Relaxed crystal structures

CaMgGe2 (I4/mmm), relaxed in r2SCAN:
{"group": "I4/mmm", "cell": {"a": 4.547, "c": 8.118}, "sites": [["Ca", "2a", 0, 0, 0], ["Mg", "2b", 0, 0, 0.5], ["Ge", "4d", 0, 0.5, 0.25]]}

CaMgGe2 (Pnma), relaxed in r2SCAN:
{"group": "Pnma", "cell": {"a": 6.919, "b": 4.42, "c": 11.582}, "sites": [["Ca", "4c", 0.3558, 0.25, 0.6537], ["Mg", "4c", 0.8551, 0.25, 0.5577], ["Ge", "4c", 0.9638, 0.25, 0.3359], ["Ge", "4c", 0.334, 0.25, 0.3688]]}

CaMgGe2 (Cmcm), relaxed in r2SCAN:
{"group": "Cmcm", "cell": {"a": 4.398, "b": 18.163, "c": 4.51}, "sites": [["Ca", "4c", 0, 0.4093, 0.25], ["Mg", "4c", 0, 0.7516, 0.25], ["Ge", "4c", 0, 0.0299, 0.25], ["Ge", "4c", 0, 0.1649, 0.25]]}

CaMgGe2 (Pnma), relaxed in r2SCAN:
{"group": "Pnma", "cell": {"a": 14.09, "b": 4.408, "c": 11.484}, "sites": [["Ca", "4c", 0.0604, 0.75, 0.2406], ["Ca", "4c", 0.8024, 0.75, 0.0327], ["Mg", "4c", 0.8057, 0.75, 0.324], ["Mg", "4c", 0.9407, 0.25, 0.4454], ["Ge", "4c", 0.9546, 0.25, 0.016], ["Ge", "4c", 0.8987, 0.25, 0.2193], ["Ge", "4c", 0.7146, 0.25, 0.2411], ["Ge", "4c", 0.6343, 0.25, 0.0466]]}

CaMgGe2 (Pnma), relaxed in r2SCAN:
{"group": "Pnma", "cell": {"a": 8.964, "b": 4.232, "c": 9.782}, "sites": [["Ca", "4c", 0.1449, 0.75, 0.7371], ["Mg", "4c", 0.1261, 0.25, 0.012], ["Ge", "4c", 0.9106, 0.25, 0.815], ["Ge", "4c", 0.4277, 0.25, 0.9442]]}

CaMgGe2 (C2/m), relaxed in r2SCAN:
{"group": "C2/m", "cell": {"a": 12.095, "b": 4.402, "c": 14.017, "beta": 106.31}, "sites": [["Ca", "2a", 0, 0, 0], ["Ca", "2c", 0, 0, 0.5], ["Ca", "4i", 0.7791, 0, 0.2013], ["Mg", "4i", 0.0676, 0, 0.2576], ["Mg", "4i", 0.3072, 0, 0.5731], ["Ge", "4i", 0.2659, 0, 0.0486], ["Ge", "4i", 0.4756, 0, 0.1477], ["Ge", "4i", 0.4719, 0, 0.332], ["Ge", "4i", 0.2869, 0, 0.3734]]}

CaMgGe2 (Cmmm), relaxed in r2SCAN:
{"group": "Cmmm", "cell": {"a": 13.121, "b": 22.968, "c": 4.287}, "sites": [["Ca", "2a", 0, 0, 0], ["Ca", "4i", 0, 0.1841, 0], ["Ca", "8p", 0.2743, 0.0938, 0], ["Mg", "2b", 0.5, 0, 0], ["Mg", "4j", 0, 0.4051, 0.5], ["Mg", "8q", 0.3786, 0.2083, 0.5], ["Ge", "4h", 0.1851, 0, 0.5], ["Ge", "8q", 0.0922, 0.0913, 0.5], ["Ge", "4h", 0.3717, 0, 0.5], ["Ge", "8q", 0.1813, 0.1815, 0.5], ["Ge", "4i", 0, 0.3322, 0]]}

CaMgGe2 (P21/c), relaxed in r2SCAN:
{"group": "P2_1/c", "cell": {"a": 5.987, "b": 5.767, "c": 11.204, "beta": 113.24}, "sites": [["Mg", "4e", 0.2005, 0.3876, 0.301], ["Ca", "4e", 0.2482, 0.6872, 0.0262], ["Ge", "4e", 0.2926, 0.9198, 0.281], ["Ge", "4e", 0.3204, 0.184, 0.1003]]}

CaMgGe2 (P21/m), relaxed in r2SCAN:
{"group": "P2_1/m", "cell": {"a": 6.712, "b": 4.618, "c": 6.026, "beta": 100.06}, "sites": [["Ca", "2e", 0.3789, 0.75, 0.2227], ["Mg", "2e", -0.1048, 0.75, 0.3814], ["Ge", "2e", 0.028, 0.25, 0.1217], ["Ge", "2e", 0.7036, 0.25, 0.2992]]}

CaMgGe2 (Pnma), relaxed in r2SCAN:
{"group": "Pnma", "cell": {"a": 18.261, "b": 4.323, "c": 4.529}, "sites": [["Ca", "4c", 0.094, 0.25, -0.0047], ["Mg", "4c", 0.2513, 0.25, 0.5448], ["Ge", "4c", 0.3366, 0.25, 0.0472], ["Ge", "4c", 0.4677, 0.25, 0.8996]]}

CaMgGe2 (C2/m), relaxed in r2SCAN:
{"group": "C2/m", "cell": {"a": 16.696, "b": 4.205, "c": 11.971, "beta": 110.61}, "sites": [["Ca", "2a", 0, 0, 0], ["Ca", "2d", 0, 0.5, 0.5], ["Ca", "4i", 0.2544, 0, 0.2542], ["Mg", "4i", 0.8139, 0, 0.0658], ["Mg", "4i", 0.4463, 0, 0.1971], ["Ge", "4i", 0.6441, 0, 0.043], ["Ge", "4i", 0.9008, 0, 0.3066], ["Ge", "4i", 0.0676, 0, 0.3377], ["Ge", "4i", 0.6225, 0, 0.251]]}

SrMgGe2 (Pnma), relaxed in r2SCAN:
{"group": "Pnma", "cell": {"a": 14.638, "b": 4.507, "c": 11.637}, "sites": [["Sr", "4c", 0.0609, 0.75, 0.2415], ["Sr", "4c", 0.8022, 0.75, 0.0274], ["Mg", "4c", 0.8098, 0.75, 0.3206], ["Mg", "4c", 0.941, 0.25, 0.4448], ["Ge", "4c", 0.9584, 0.25, 0.0214], ["Ge", "4c", 0.8963, 0.25, 0.2195], ["Ge", "4c", 0.719, 0.25, 0.235], ["Ge", "4c", 0.6311, 0.25, 0.0444]]}

SrMgGe2 (Pnma), relaxed in r2SCAN:
{"group": "Pnma", "cell": {"a": 18.501, "b": 4.509, "c": 4.604}, "sites": [["Sr", "4c", 0.095, 0.25, -0.0028], ["Mg", "4c", 0.2496, 0.25, 0.5182], ["Ge", "4c", 0.3334, 0.25, 0.0204], ["Ge", "4c", 0.4677, 0.25, 0.9352]]}
